Relaxed crystal structures

CsTh2Sb3 (P-3m1), relaxed in r2SCAN+rVV10:
{"group": "P-3m1", "cell": {"a": 4.595, "c": 12.676}, "sites": [["Cs", "1a", 0, 0, 0], ["Sb", "2d", "1/3", "2/3", 0.2195], ["Th", "2d", "1/3", "2/3", 0.6535], ["Sb", "1b", 0, 0, 0.5]]}

RbTh2Sb3 (P-3m1), relaxed in r2SCAN+rVV10:
{"group": "P-3m1", "cell": {"a": 4.593, "c": 12.227}, "sites": [["Rb", "1a", 0, 0, 0], ["Sb", "2d", "1/3", "2/3", 0.2092], ["Th", "2d", "1/3", "2/3", 0.6593], ["Sb", "1b", 0, 0, 0.5]]}

KTh2Sb3 (P-3m1), relaxed in r2SCAN+rVV10:
{"group": "P-3m1", "cell": {"a": 4.582, "c": 11.867}, "sites": [["K", "1a", 0, 0, 0], ["Sb", "2d", "1/3", "2/3", 0.1995], ["Th", "2d", "1/3", "2/3", 0.6646], ["Sb", "1b", 0, 0, 0.5]]}

RbPaSb2 (R-3m), relaxed in r2SCAN+rVV10:
{"group": "R-3m", "cell": {"a": 4.539, "c": 25.093}, "sites": [["Rb", "3a", 0, 0, 0], ["Pa", "3b", 0, 0, 0.5], ["Sb", "6c", 0, 0, 0.2297]]}

Ba2PaSb3 (C2/m), relaxed in r2SCAN+rVV10:
{"group": "C2/m", "cell": {"a": 8.158, "b": 14.127, "c": 8.34, "beta": 109.15}, "sites": [["Pa", "4g", 0, 0.1682, 0], ["Ba", "2b", 0, 0.5, 0], ["Ba", "2c", 0, 0, 0.5], ["Ba", "4h", 0, 0.3419, 0.5], ["Sb", "4i", 0.2055, 0, 0.2107], ["Sb", "8j", 0.2553, 0.3175, 0.2156]]}

RbTaSb2 (C2/c), relaxed in r2SCAN:
{"group": "C2/c", "cell": {"a": 7.044, "b": 14.086, "c": 6.597, "beta": 117.59}, "sites": [["Rb", "4e", 0, 0.3399, 0.25], ["Ta", "4e", 0, 0.9997, 0.25], ["Sb", "8f", 0.2419, 0.1075, 0.1199]]}

NaPaSb2 (R-3m), relaxed in r2SCAN+rVV10:
{"group": "R-3m", "cell": {"a": 4.49, "c": 21.464}, "sites": [["Na", "3a", 0, 0, 0], ["Pa", "3b", 0, 0, 0.5], ["Sb", "6c", 0, 0, 0.2415]]}

CsTh2Sb3 (P21/m), relaxed in r2SCAN+rVV10:
{"group": "P2_1/m", "cell": {"a": 8.483, "b": 4.612, "c": 11.54, "beta": 93.32}, "sites": [["Cs", "2e", 0.9202, 0.25, 0.8513], ["Th", "2e", 0.2442, 0.25, 0.4883], ["Th", "2e", 0.5752, 0.25, 0.1757], ["Sb", "2e", 0.3118, 0.25, 0.9746], ["Sb", "2e", 0.5685, 0.25, 0.6512], ["Sb", "2e", 0.8915, 0.25, 0.3598]]}

BaSb2 (P21/m), relaxed in r2SCAN:
{"group": "P2_1/m", "cell": {"a": 5.226, "b": 4.398, "c": 9.625, "beta": 100.6}, "sites": [["Ba", "2e", 0.4083, 0.25, 0.2825], ["Sb", "2e", 0.8304, 0.25, 0.0214], ["Sb", "2e", 0.0511, 0.25, 0.6012]]}

CsPaSb2 (P-3m1), relaxed in r2SCAN+rVV10:
{"group": "P-3m1", "cell": {"a": 4.524, "c": 9.013}, "sites": [["Pa", "1a", 0, 0, 0], ["Cs", "1b", 0, 0, 0.5], ["Sb", "2d", "1/3", "2/3", 0.1783]]}

CsTh2Sb3 (P-3m1), relaxed in r2SCAN:
{"group": "P-3m1", "cell": {"a": 4.625, "c": 12.76}, "sites": [["Cs", "1a", 0, 0, 0], ["Sb", "2d", "1/3", "2/3", 0.2216], ["Th", "2d", "1/3", "2/3", 0.653], ["Sb", "1b", 0, 0, 0.5]]}
